Relaxed structures from a DFT study of an adlayer of atomic C on N/Ti-terminated TiN(100)

They can include metastable forms and reference structures, such as a clean host or a free molecule. Learned potentials proposed many of the starting structures, and made any amorphous part.

A slab (CN48Ti48), relaxed in rev-vdW-DF2 with the first 48 atoms held:
97
Lattice="10.7848 0 0 -4.148 9.9552 0 0 0 22.5" pbc="T T F"
N 0.01 0 6
Ti 2.084 0.415 6
N 4.158 0.83 6
Ti 6.232 1.244 6
N 8.306 1.659 6
Ti -0.405 2.074 6
N 1.669 2.489 6
Ti 3.743 2.904 6
N 5.817 3.318 6
Ti 7.891 3.733 6
N -0.82 4.148 6
Ti 1.254 4.563 6
N 3.328 4.978 6
Ti 5.402 5.392 6
N 7.476 5.807 6
Ti -1.234 6.222 6
N 0.84 6.637 6
Ti 2.914 7.052 6
N 4.988 7.466 6
Ti 7.062 7.881 6
N -1.649 8.296 6
Ti 0.425 8.711 6
N 2.499 9.126 6
Ti 4.573 9.54 6
Ti 0.01 0 8.115
N 2.084 0.415 8.115
Ti 4.158 0.83 8.115
N 6.232 1.244 8.115
Ti 8.306 1.659 8.115
N -0.405 2.074 8.115
Ti 1.669 2.489 8.115
N 3.743 2.904 8.115
Ti 5.817 3.318 8.115
N 7.891 3.733 8.115
Ti -0.82 4.148 8.115
N 1.254 4.563 8.115
Ti 3.328 4.978 8.115
N 5.402 5.392 8.115
Ti 7.476 5.807 8.115
N -1.234 6.222 8.115
Ti 0.84 6.637 8.115
N 2.914 7.052 8.115
Ti 4.988 7.466 8.115
N 7.062 7.881 8.115
Ti -1.649 8.296 8.115
N 0.425 8.711 8.115
Ti 2.499 9.126 8.115
N 4.573 9.54 8.115
Ti 2.074 0.421 10.229
N 4.155 0.829 10.242
Ti 6.23 1.244 10.21
Ti 3.745 2.904 10.21
N 5.82 3.319 10.242
Ti 7.901 3.727 10.229
Ti 1.25 4.556 10.225
N 3.329 4.979 10.241
Ti 5.402 5.393 10.217
N 7.477 5.804 10.242
Ti -1.235 6.224 10.21
N 0.84 6.638 10.242
Ti 2.914 7.052 10.212
N 4.987 7.465 10.241
Ti 7.062 7.879 10.21
N -1.65 8.299 10.242
Ti 0.425 8.711 10.217
N 2.498 9.125 10.241
Ti 4.577 9.547 10.225
N 8.295 1.658 10.262
Ti -0.405 2.074 10.263
N 1.68 2.49 10.262
N -0.822 4.158 10.262
N -4.135 9.945 10.262
Ti 4.164 0.82 12.232
N -0.405 2.074 12.187
Ti 5.812 3.328 12.232
Ti 3.331 4.99 12.233
Ti 7.465 5.809 12.232
Ti 0.85 6.644 12.233
Ti 4.978 7.459 12.233
Ti -1.638 8.295 12.232
Ti 2.496 9.114 12.233
Ti 8.242 1.643 12.31
Ti 1.734 2.506 12.31
Ti -0.829 4.213 12.31
Ti 6.656 9.889 12.309
N 2.094 0.408 12.375
N 6.235 1.245 12.39
N 3.74 2.903 12.39
N 7.881 3.74 12.375
N 1.26 4.572 12.375
N 5.401 5.393 12.384
N -1.234 6.219 12.39
N 2.914 7.052 12.383
N 7.061 7.885 12.39
N 0.426 8.71 12.384
N 4.567 9.532 12.375
C -0.405 2.074 13.503

A slab (CN48Ti48), relaxed in rev-vdW-DF2 with the first 48 atoms held:
97
Lattice="10.7848 0 0 -4.148 9.9552 0 0 0 22.5" pbc="T T F"
N 0.01 0 6
Ti 2.084 0.415 6
N 4.158 0.83 6
Ti 6.232 1.244 6
N 8.306 1.659 6
Ti -0.405 2.074 6
N 1.669 2.489 6
Ti 3.743 2.904 6
N 5.817 3.318 6
Ti 7.891 3.733 6
N -0.82 4.148 6
Ti 1.254 4.563 6
N 3.328 4.978 6
Ti 5.402 5.392 6
N 7.476 5.807 6
Ti -1.234 6.222 6
N 0.84 6.637 6
Ti 2.914 7.052 6
N 4.988 7.466 6
Ti 7.062 7.881 6
N -1.649 8.296 6
Ti 0.425 8.711 6
N 2.499 9.126 6
Ti 4.573 9.54 6
Ti 0.01 0 8.115
N 2.084 0.415 8.115
Ti 4.158 0.83 8.115
N 6.232 1.244 8.115
Ti 8.306 1.659 8.115
N -0.405 2.074 8.115
Ti 1.669 2.489 8.115
N 3.743 2.904 8.115
Ti 5.817 3.318 8.115
N 7.891 3.733 8.115
Ti -0.82 4.148 8.115
N 1.254 4.563 8.115
Ti 3.328 4.978 8.115
N 5.402 5.392 8.115
Ti 7.476 5.807 8.115
N -1.234 6.222 8.115
Ti 0.84 6.637 8.115
N 2.914 7.052 8.115
Ti 4.988 7.466 8.115
N 7.062 7.881 8.115
Ti -1.649 8.296 8.115
N 0.425 8.711 8.115
Ti 2.499 9.126 8.115
N 4.573 9.54 8.115
N 0.007 -0.001 10.242
Ti 2.082 0.414 10.211
Ti -0.403 2.074 10.211
N 1.672 2.49 10.242
Ti 3.753 2.897 10.229
Ti 7.887 3.727 10.225
N -0.819 4.149 10.241
Ti 1.254 4.563 10.217
N 3.329 4.975 10.242
Ti 5.402 5.394 10.211
N 7.477 5.808 10.241
Ti -1.234 6.222 10.212
N 0.839 6.636 10.241
Ti 2.914 7.05 10.211
N 4.987 7.469 10.242
Ti 7.062 7.881 10.217
N -1.65 8.295 10.241
Ti 0.429 8.717 10.225
Ti 4.563 9.547 10.229
N 4.147 0.828 10.262
Ti 6.232 1.244 10.263
N 8.317 1.661 10.262
N 5.814 3.329 10.262
N 2.502 9.115 10.262
N 6.232 1.244 12.188
Ti 1.664 2.499 12.233
Ti -0.817 4.16 12.233
Ti 3.317 4.979 12.233
Ti 7.487 5.814 12.233
Ti 0.829 6.63 12.233
Ti 4.999 7.465 12.233
Ti -1.652 8.284 12.233
Ti -4.132 9.945 12.233
Ti 4.093 0.813 12.31
Ti 8.371 1.676 12.31
Ti 5.808 3.385 12.31
Ti 2.508 9.059 12.31
N 2.087 0.415 12.39
N -0.408 2.073 12.39
N 3.733 2.91 12.376
N 7.897 3.742 12.376
N 1.253 4.564 12.384
N 5.403 5.389 12.39
N -1.234 6.222 12.383
N 2.913 7.055 12.39
N 7.063 7.88 12.384
N 0.419 8.702 12.376
N 4.583 9.534 12.376
C 6.232 1.244 13.503

A slab (C4N48Ti48), relaxed in rev-vdW-DF2 with the first 48 atoms held:
100
Lattice="10.7848 0 0 -4.148 9.9552 0 0 0 22.5" pbc="T T F"
N 0.01 0 6
Ti 2.084 0.415 6
N 4.158 0.83 6
Ti 6.232 1.244 6
N 8.306 1.659 6
Ti -0.405 2.074 6
N 1.669 2.489 6
Ti 3.743 2.904 6
N 5.817 3.318 6
Ti 7.891 3.733 6
N -0.82 4.148 6
Ti 1.254 4.563 6
N 3.328 4.978 6
Ti 5.402 5.392 6
N 7.476 5.807 6
Ti -1.234 6.222 6
N 0.84 6.637 6
Ti 2.914 7.052 6
N 4.988 7.466 6
Ti 7.062 7.881 6
N -1.649 8.296 6
Ti 0.425 8.711 6
N 2.499 9.126 6
Ti 4.573 9.54 6
Ti 0.01 0 8.115
N 2.084 0.415 8.115
Ti 4.158 0.83 8.115
N 6.232 1.244 8.115
Ti 8.306 1.659 8.115
N -0.405 2.074 8.115
Ti 1.669 2.489 8.115
N 3.743 2.904 8.115
Ti 5.817 3.318 8.115
N 7.891 3.733 8.115
Ti -0.82 4.148 8.115
N 1.254 4.563 8.115
Ti 3.328 4.978 8.115
N 5.402 5.392 8.115
Ti 7.476 5.807 8.115
N -1.234 6.222 8.115
Ti 0.84 6.637 8.115
N 2.914 7.052 8.115
Ti 4.988 7.466 8.115
N 7.062 7.881 8.115
Ti -1.649 8.296 8.115
N 0.425 8.711 8.115
Ti 2.499 9.126 8.115
N 4.573 9.54 8.115
Ti 2.084 0.415 10.22
Ti 6.242 1.238 10.234
Ti -0.405 2.061 10.218
Ti 3.754 2.896 10.22
Ti 7.879 3.728 10.218
N -0.823 4.143 10.248
Ti 1.255 4.562 10.2
Ti 5.402 5.392 10.219
Ti -1.235 6.222 10.2
N 0.843 6.641 10.248
Ti 2.926 7.056 10.218
Ti 7.05 7.889 10.22
Ti 0.425 8.724 10.218
Ti 4.563 9.547 10.234
N 0.008 0 10.276
N 4.16 0.829 10.276
N 8.314 1.671 10.27
N 1.668 2.5 10.271
N 5.818 3.317 10.276
N 3.318 4.974 10.271
N 7.487 5.811 10.271
N 4.987 7.468 10.276
N -1.649 8.285 10.271
N 2.491 9.114 10.27
N 2.084 0.415 12.14
N 5.402 5.392 12.14
N 6.228 1.247 12.163
Ti -0.815 4.155 12.23
Ti 0.835 6.63 12.23
N 4.577 9.537 12.163
Ti 1.667 2.513 12.326
N 3.731 2.912 12.33
Ti 3.305 4.97 12.326
Ti 7.5 5.814 12.326
N 7.074 7.873 12.33
Ti -1.647 8.271 12.326
Ti 4.143 0.833 12.43
Ti 8.326 1.69 12.436
N -0.411 2.098 12.354
Ti 5.808 3.331 12.43
N 7.916 3.736 12.354
N 1.261 4.559 12.395
N -1.241 6.226 12.394
N 2.889 7.048 12.353
Ti 4.996 7.454 12.43
N 0.431 8.687 12.354
Ti 2.478 9.095 12.436
Ti -4.123 9.952 12.43
C 2.084 0.415 13.487
C 6.195 1.269 13.505
C 5.402 5.392 13.487
C 4.608 9.517 13.505

A slab (C4N48Ti48), relaxed in rev-vdW-DF2 with the first 48 atoms held:
100
Lattice="10.7848 0 0 -4.148 9.9552 0 0 0 22.5" pbc="T T F"
N 0.01 0 6
Ti 2.084 0.415 6
N 4.158 0.83 6
Ti 6.232 1.244 6
N 8.306 1.659 6
Ti -0.405 2.074 6
N 1.669 2.489 6
Ti 3.743 2.904 6
N 5.817 3.318 6
Ti 7.891 3.733 6
N -0.82 4.148 6
Ti 1.254 4.563 6
N 3.328 4.978 6
Ti 5.402 5.392 6
N 7.476 5.807 6
Ti -1.234 6.222 6
N 0.84 6.637 6
Ti 2.914 7.052 6
N 4.988 7.466 6
Ti 7.062 7.881 6
N -1.649 8.296 6
Ti 0.425 8.711 6
N 2.499 9.126 6
Ti 4.573 9.54 6
Ti 0.01 0 8.115
N 2.084 0.415 8.115
Ti 4.158 0.83 8.115
N 6.232 1.244 8.115
Ti 8.306 1.659 8.115
N -0.405 2.074 8.115
Ti 1.669 2.489 8.115
N 3.743 2.904 8.115
Ti 5.817 3.318 8.115
N 7.891 3.733 8.115
Ti -0.82 4.148 8.115
N 1.254 4.563 8.115
Ti 3.328 4.978 8.115
N 5.402 5.392 8.115
Ti 7.476 5.807 8.115
N -1.234 6.222 8.115
Ti 0.84 6.637 8.115
N 2.914 7.052 8.115
Ti 4.988 7.466 8.115
N 7.062 7.881 8.115
Ti -1.649 8.296 8.115
N 0.425 8.711 8.115
Ti 2.499 9.126 8.115
N 4.573 9.54 8.115
Ti 2.093 0.409 10.199
Ti 6.234 1.236 10.215
Ti -0.405 2.074 10.213
Ti 3.741 2.911 10.214
Ti 7.882 3.739 10.2
Ti 1.257 4.565 10.22
Ti 5.402 5.393 10.228
Ti -1.226 6.223 10.215
Ti 2.913 7.052 10.226
Ti 7.053 7.881 10.215
Ti 0.425 8.71 10.229
Ti 4.571 9.538 10.22
N 0.021 0.001 10.268
N 4.157 0.841 10.272
N 8.303 1.67 10.269
N 1.672 2.478 10.268
N 5.819 3.307 10.272
N -0.831 4.147 10.269
N 3.328 4.979 10.278
N 7.487 5.811 10.271
N 0.841 6.638 10.279
N 4.986 7.466 10.279
N -1.66 8.292 10.272
N 2.499 9.124 10.279
N 1.266 4.58 12.141
N 5.386 5.403 12.148
N 0.442 8.7 12.149
N 4.561 9.523 12.141
Ti 0.017 0.008 12.331
Ti 4.161 0.838 12.339
Ti 8.309 1.667 12.332
N -0.405 2.074 12.328
Ti 1.668 2.481 12.332
Ti 5.813 3.307 12.338
Ti -0.826 4.139 12.331
Ti 7.485 5.815 12.338
N 2.914 7.052 12.345
Ti -1.656 8.29 12.339
N 2.053 0.436 12.37
N 6.225 1.271 12.355
N 3.751 2.877 12.355
N 7.923 3.712 12.369
Ti 3.326 4.982 12.417
N -1.262 6.218 12.355
Ti 0.843 6.635 12.416
Ti 4.982 7.466 12.416
N 7.089 7.885 12.354
Ti 2.502 9.123 12.416
C 1.208 4.493 13.482
C 5.489 5.334 13.487
C 0.335 8.771 13.488
C 4.618 9.611 13.482

A slab (C4N48Ti48), relaxed in rev-vdW-DF2 with the first 48 atoms held:
100
Lattice="10.7848 0 0 -4.148 9.9552 0 0 0 22.5" pbc="T T F"
N 0.01 0 6
Ti 2.084 0.415 6
N 4.158 0.83 6
Ti 6.232 1.244 6
N 8.306 1.659 6
Ti -0.405 2.074 6
N 1.669 2.489 6
Ti 3.743 2.904 6
N 5.817 3.318 6
Ti 7.891 3.733 6
N -0.82 4.148 6
Ti 1.254 4.563 6
N 3.328 4.978 6
Ti 5.402 5.392 6
N 7.476 5.807 6
Ti -1.234 6.222 6
N 0.84 6.637 6
Ti 2.914 7.052 6
N 4.988 7.466 6
Ti 7.062 7.881 6
N -1.649 8.296 6
Ti 0.425 8.711 6
N 2.499 9.126 6
Ti 4.573 9.54 6
Ti 0.01 0 8.115
N 2.084 0.415 8.115
Ti 4.158 0.83 8.115
N 6.232 1.244 8.115
Ti 8.306 1.659 8.115
N -0.405 2.074 8.115
Ti 1.669 2.489 8.115
N 3.743 2.904 8.115
Ti 5.817 3.318 8.115
N 7.891 3.733 8.115
Ti -0.82 4.148 8.115
N 1.254 4.563 8.115
Ti 3.328 4.978 8.115
N 5.402 5.392 8.115
Ti 7.476 5.807 8.115
N -1.234 6.222 8.115
Ti 0.84 6.637 8.115
N 2.914 7.052 8.115
Ti 4.988 7.466 8.115
N 7.062 7.881 8.115
Ti -1.649 8.296 8.115
N 0.425 8.711 8.115
Ti 2.499 9.126 8.115
N 4.573 9.54 8.115
Ti 6.228 1.252 10.235
Ti -0.4 2.067 10.234
Ti 7.891 3.714 10.211
Ti 1.26 4.551 10.206
Ti 5.396 5.38 10.2
N 7.475 5.804 10.242
Ti -1.234 6.229 10.208
N 0.84 6.637 10.245
Ti 2.914 7.045 10.208
N 4.989 7.47 10.242
Ti 7.068 7.893 10.2
Ti 0.42 8.723 10.206
Ti 4.573 9.56 10.211
Ti 2.077 0.424 10.265
N 4.16 0.818 10.277
N 8.306 1.659 10.281
N 1.668 2.501 10.277
Ti 3.751 2.895 10.265
N 5.823 3.328 10.271
N -0.825 4.158 10.262
N 3.326 4.982 10.254
N -1.647 8.292 10.254
N 2.504 9.116 10.262
N -4.144 9.946 10.271
N 2.095 0.453 12.214
N 6.225 1.256 12.167
N -0.397 2.062 12.167
N 3.733 2.866 12.214
Ti 7.477 5.817 12.221
Ti 0.84 6.637 12.227
Ti 4.988 7.456 12.221
Ti -0.849 4.18 12.325
N 1.243 4.594 12.34
Ti 3.332 5.028 12.316
N 5.417 5.412 12.349
N 7.048 7.862 12.349
Ti -1.652 8.246 12.316
N 0.436 8.68 12.341
Ti 2.529 9.093 12.325
Ti 8.306 1.659 12.442
Ti 5.839 3.389 12.409
N 7.871 3.759 12.354
N -1.239 6.219 12.398
N 2.918 7.055 12.398
N 4.593 9.515 12.354
Ti 6.626 9.885 12.409
Ti 4.21 0.711 12.496
Ti 1.618 2.608 12.496
C 2.081 0.187 13.515
C 6.294 1.13 13.504
C -0.468 2.189 13.504
C 3.745 3.131 13.515

A slab (C4N48Ti48), relaxed in rev-vdW-DF2 with the first 48 atoms held:
100
Lattice="10.7848 0 0 -4.148 9.9552 0 0 0 22.5" pbc="T T F"
N 0.01 0 6
Ti 2.084 0.415 6
N 4.158 0.83 6
Ti 6.232 1.244 6
N 8.306 1.659 6
Ti -0.405 2.074 6
N 1.669 2.489 6
Ti 3.743 2.904 6
N 5.817 3.318 6
Ti 7.891 3.733 6
N -0.82 4.148 6
Ti 1.254 4.563 6
N 3.328 4.978 6
Ti 5.402 5.392 6
N 7.476 5.807 6
Ti -1.234 6.222 6
N 0.84 6.637 6
Ti 2.914 7.052 6
N 4.988 7.466 6
Ti 7.062 7.881 6
N -1.649 8.296 6
Ti 0.425 8.711 6
N 2.499 9.126 6
Ti 4.573 9.54 6
Ti 0.01 0 8.115
N 2.084 0.415 8.115
Ti 4.158 0.83 8.115
N 6.232 1.244 8.115
Ti 8.306 1.659 8.115
N -0.405 2.074 8.115
Ti 1.669 2.489 8.115
N 3.743 2.904 8.115
Ti 5.817 3.318 8.115
N 7.891 3.733 8.115
Ti -0.82 4.148 8.115
N 1.254 4.563 8.115
Ti 3.328 4.978 8.115
N 5.402 5.392 8.115
Ti 7.476 5.807 8.115
N -1.234 6.222 8.115
Ti 0.84 6.637 8.115
N 2.914 7.052 8.115
Ti 4.988 7.466 8.115
N 7.062 7.881 8.115
Ti -1.649 8.296 8.115
N 0.425 8.711 8.115
Ti 2.499 9.126 8.115
N 4.573 9.54 8.115
Ti 2.073 0.412 10.209
Ti 6.235 1.249 10.222
Ti -0.407 2.07 10.222
Ti 3.754 2.906 10.209
Ti 7.89 3.727 10.22
Ti 1.256 4.557 10.213
Ti 5.406 5.396 10.246
Ti -1.241 6.226 10.202
N 0.84 6.637 10.247
Ti 2.92 7.048 10.201
Ti 7.059 7.878 10.247
Ti 0.424 8.717 10.212
Ti 4.574 9.546 10.22
N 4.147 0.83 10.266
N 8.306 1.659 10.279
N 1.679 2.488 10.265
N 5.82 3.32 10.277
N -0.822 4.157 10.27
N 3.32 4.975 10.262
N 7.491 5.797 10.273
N 4.973 7.476 10.272
N -1.641 8.297 10.262
N 2.501 9.117 10.27
N -4.141 9.954 10.277
N 6.244 1.267 12.143
N -0.417 2.053 12.142
N 5.416 5.401 12.172
Ti 0.841 6.637 12.227
N 7.047 7.872 12.173
N 2.115 0.416 12.348
Ti 4.152 0.834 12.331
Ti 1.675 2.485 12.333
N 3.713 2.901 12.349
Ti -0.803 4.144 12.338
Ti 3.295 4.956 12.318
Ti -1.615 8.319 12.318
Ti 2.483 9.129 12.336
Ti 0.011 0.003 12.412
Ti 8.307 1.66 12.421
Ti 5.815 3.316 12.41
N 7.898 3.748 12.355
N 1.272 4.578 12.364
Ti 7.546 5.785 12.412
N -1.215 6.195 12.373
N 2.894 7.078 12.373
Ti 4.917 7.488 12.412
N 0.407 8.695 12.363
N 4.566 9.525 12.354
C 6.172 1.175 13.484
C -0.344 2.141 13.484
C 5.298 5.371 13.497
C 7.167 7.904 13.498

A slab (C6N48Ti48), relaxed in rev-vdW-DF2 with the first 48 atoms held:
102
Lattice="10.7848 0 0 -4.148 9.9552 0 0 0 22.5" pbc="T T F"
N 0.01 0 6
Ti 2.084 0.415 6
N 4.158 0.83 6
Ti 6.232 1.244 6
N 8.306 1.659 6
Ti -0.405 2.074 6
N 1.669 2.489 6
Ti 3.743 2.904 6
N 5.817 3.318 6
Ti 7.891 3.733 6
N -0.82 4.148 6
Ti 1.254 4.563 6
N 3.328 4.978 6
Ti 5.402 5.392 6
N 7.476 5.807 6
Ti -1.234 6.222 6
N 0.84 6.637 6
Ti 2.914 7.052 6
N 4.988 7.466 6
Ti 7.062 7.881 6
N -1.649 8.296 6
Ti 0.425 8.711 6
N 2.499 9.126 6
Ti 4.573 9.54 6
Ti 0.01 0 8.115
N 2.084 0.415 8.115
Ti 4.158 0.83 8.115
N 6.232 1.244 8.115
Ti 8.306 1.659 8.115
N -0.405 2.074 8.115
Ti 1.669 2.489 8.115
N 3.743 2.904 8.115
Ti 5.817 3.318 8.115
N 7.891 3.733 8.115
Ti -0.82 4.148 8.115
N 1.254 4.563 8.115
Ti 3.328 4.978 8.115
N 5.402 5.392 8.115
Ti 7.476 5.807 8.115
N -1.234 6.222 8.115
Ti 0.84 6.637 8.115
N 2.914 7.052 8.115
Ti 4.988 7.466 8.115
N 7.062 7.881 8.115
Ti -1.649 8.296 8.115
N 0.425 8.711 8.115
Ti 2.499 9.126 8.115
N 4.573 9.54 8.115
N 8.304 1.656 10.145
Ti 2.068 0.423 10.244
Ti 6.272 1.24 10.227
Ti 3.752 2.882 10.218
Ti 1.249 4.551 10.196
Ti 5.417 5.38 10.244
Ti -1.243 6.212 10.196
N 0.843 6.642 10.245
Ti 2.938 7.063 10.209
Ti 7.038 7.881 10.218
Ti 0.426 8.738 10.209
Ti 4.553 9.575 10.228
N 4.167 0.829 10.292
Ti -0.428 2.072 10.284
N 1.668 2.498 10.272
N 5.814 3.303 10.273
Ti 7.898 3.71 10.284
N -0.813 4.157 10.259
N 3.325 4.973 10.265
N 7.485 5.809 10.272
N 4.984 7.475 10.293
N -1.652 8.29 10.265
N 2.493 9.117 10.269
N 6.634 9.946 10.273
N 2.042 0.425 12.169
N 6.319 1.255 12.227
N -0.456 2.053 12.233
N 7.893 3.677 12.233
N 5.429 5.357 12.169
Ti 0.839 6.636 12.216
N 4.548 9.625 12.227
N 3.727 2.904 12.345
Ti 3.303 4.991 12.319
N 2.879 7.037 12.323
N 7.068 7.866 12.345
Ti -1.627 8.277 12.318
N 0.424 8.674 12.323
Ti 1.731 2.546 12.39
Ti -0.766 4.229 12.373
N 1.27 4.581 12.388
Ti 7.505 5.886 12.39
N -1.224 6.244 12.388
Ti 2.471 9.085 12.412
Ti 4.174 0.806 12.48
Ti 5.712 3.259 12.473
Ti 4.959 7.472 12.48
Ti 6.632 9.835 12.472
C 2.125 0.346 13.503
Ti 8.067 1.302 13.48
C -0.484 2.161 13.524
C 7.994 3.697 13.525
C 5.319 5.405 13.504
C 5.995 1.109 13.591
C 4.539 9.27 13.591

A slab (C6N48Ti48), relaxed in rev-vdW-DF2 with the first 48 atoms held:
102
Lattice="10.7848 0 0 -4.148 9.9552 0 0 0 22.5" pbc="T T F"
N 0.01 0 6
Ti 2.084 0.415 6
N 4.158 0.83 6
Ti 6.232 1.244 6
N 8.306 1.659 6
Ti -0.405 2.074 6
N 1.669 2.489 6
Ti 3.743 2.904 6
N 5.817 3.318 6
Ti 7.891 3.733 6
N -0.82 4.148 6
Ti 1.254 4.563 6
N 3.328 4.978 6
Ti 5.402 5.392 6
N 7.476 5.807 6
Ti -1.234 6.222 6
N 0.84 6.637 6
Ti 2.914 7.052 6
N 4.988 7.466 6
Ti 7.062 7.881 6
N -1.649 8.296 6
Ti 0.425 8.711 6
N 2.499 9.126 6
Ti 4.573 9.54 6
Ti 0.01 0 8.115
N 2.084 0.415 8.115
Ti 4.158 0.83 8.115
N 6.232 1.244 8.115
Ti 8.306 1.659 8.115
N -0.405 2.074 8.115
Ti 1.669 2.489 8.115
N 3.743 2.904 8.115
Ti 5.817 3.318 8.115
N 7.891 3.733 8.115
Ti -0.82 4.148 8.115
N 1.254 4.563 8.115
Ti 3.328 4.978 8.115
N 5.402 5.392 8.115
Ti 7.476 5.807 8.115
N -1.234 6.222 8.115
Ti 0.84 6.637 8.115
N 2.914 7.052 8.115
Ti 4.988 7.466 8.115
N 7.062 7.881 8.115
Ti -1.649 8.296 8.115
N 0.425 8.711 8.115
Ti 2.499 9.126 8.115
N 4.573 9.54 8.115
Ti 2.09 0.41 10.241
Ti 6.238 1.241 10.223
Ti -0.405 2.074 10.232
Ti 3.738 2.908 10.223
Ti 7.885 3.738 10.242
Ti 1.255 4.563 10.204
Ti 5.409 5.388 10.242
Ti -1.229 6.219 10.223
Ti 2.914 7.051 10.232
Ti 7.057 7.885 10.223
Ti 0.418 8.715 10.242
Ti 4.573 9.54 10.206
N 0.01 0.002 10.28
N 4.166 0.842 10.272
N 8.307 1.66 10.28
N 1.668 2.489 10.28
N 5.809 3.306 10.272
N -0.82 4.147 10.28
N 3.328 4.978 10.281
N 7.484 5.819 10.272
N 0.84 6.637 10.28
N 4.987 7.465 10.28
N -1.657 8.284 10.272
N 2.499 9.124 10.281
N 1.253 4.563 12.135
N 4.574 9.54 12.135
N 2.073 0.421 12.165
N 7.902 3.727 12.166
N 5.392 5.399 12.166
N 0.435 8.703 12.166
N 6.216 1.255 12.348
N -0.405 2.074 12.311
N 3.759 2.893 12.348
N -1.25 6.233 12.348
N 2.914 7.051 12.311
N 7.077 7.87 12.348
Ti 4.174 0.852 12.433
Ti 5.801 3.294 12.433
Ti 7.492 5.831 12.435
Ti -1.666 8.272 12.434
Ti 8.31 1.633 12.451
Ti 1.665 2.517 12.451
Ti -0.792 4.154 12.453
Ti 3.3 4.973 12.452
Ti 0.844 6.609 12.452
Ti 4.984 7.493 12.451
Ti 2.526 9.131 12.45
Ti 6.62 9.951 12.451
C 2.051 0.438 13.505
C 7.926 3.711 13.505
C 1.254 4.563 13.504
C 5.368 5.417 13.505
C 0.461 8.688 13.505
C 4.573 9.541 13.504

A slab (C6N48Ti48), relaxed in rev-vdW-DF2 with the first 48 atoms held:
102
Lattice="10.7848 0 0 -4.148 9.9552 0 0 0 22.5" pbc="T T F"
N 0.01 0 6
Ti 2.084 0.415 6
N 4.158 0.83 6
Ti 6.232 1.244 6
N 8.306 1.659 6
Ti -0.405 2.074 6
N 1.669 2.489 6
Ti 3.743 2.904 6
N 5.817 3.318 6
Ti 7.891 3.733 6
N -0.82 4.148 6
Ti 1.254 4.563 6
N 3.328 4.978 6
Ti 5.402 5.392 6
N 7.476 5.807 6
Ti -1.234 6.222 6
N 0.84 6.637 6
Ti 2.914 7.052 6
N 4.988 7.466 6
Ti 7.062 7.881 6
N -1.649 8.296 6
Ti 0.425 8.711 6
N 2.499 9.126 6
Ti 4.573 9.54 6
Ti 0.01 0 8.115
N 2.084 0.415 8.115
Ti 4.158 0.83 8.115
N 6.232 1.244 8.115
Ti 8.306 1.659 8.115
N -0.405 2.074 8.115
Ti 1.669 2.489 8.115
N 3.743 2.904 8.115
Ti 5.817 3.318 8.115
N 7.891 3.733 8.115
Ti -0.82 4.148 8.115
N 1.254 4.563 8.115
Ti 3.328 4.978 8.115
N 5.402 5.392 8.115
Ti 7.476 5.807 8.115
N -1.234 6.222 8.115
Ti 0.84 6.637 8.115
N 2.914 7.052 8.115
Ti 4.988 7.466 8.115
N 7.062 7.881 8.115
Ti -1.649 8.296 8.115
N 0.425 8.711 8.115
Ti 2.499 9.126 8.115
N 4.573 9.54 8.115
N 4.993 7.463 10.127
N 2.494 9.129 10.127
Ti 2.079 0.374 10.228
Ti 6.246 1.21 10.24
Ti -0.424 2.045 10.196
Ti 3.779 2.924 10.229
Ti 7.855 3.713 10.228
Ti 1.273 4.591 10.196
Ti 5.388 5.427 10.24
Ti -1.23 6.263 10.229
Ti 7.024 7.881 10.239
Ti 0.462 8.711 10.24
N 0.009 0 10.276
N 4.149 0.836 10.271
N 8.307 1.658 10.276
N 1.673 2.486 10.255
N 5.817 3.318 10.31
N -0.824 4.15 10.255
N 3.327 4.978 10.276
N 7.486 5.801 10.271
N 0.84 6.636 10.276
Ti 2.921 7.064 10.295
N -1.649 8.296 10.31
Ti 4.564 9.527 10.297
N 6.247 1.14 12.216
Ti 1.658 2.496 12.22
Ti -0.809 4.141 12.22
N 5.387 5.499 12.216
N 2.95 7.106 12.207
N 6.959 7.855 12.216
N 0.529 8.738 12.216
N 4.535 9.483 12.208
Ti 0.028 0.017 12.418
N 2.066 0.449 12.355
Ti 4.104 0.866 12.403
Ti 8.315 1.683 12.419
N -0.403 2.077 12.365
N 3.705 2.907 12.355
N 7.929 3.73 12.355
N 1.252 4.559 12.365
Ti 3.319 4.953 12.417
Ti 7.531 5.772 12.403
N -1.217 6.188 12.355
Ti 0.82 6.62 12.418
Ti 5.817 3.32 12.517
Ti -1.648 8.297 12.517
Ti 5.243 7.303 13.401
Ti 2.247 9.299 13.402
C 2.87 6.988 13.515
C 4.616 9.606 13.517
C 6.134 1.435 13.572
C 5.5 5.207 13.571
C 7.275 7.864 13.572
C 0.214 8.73 13.571
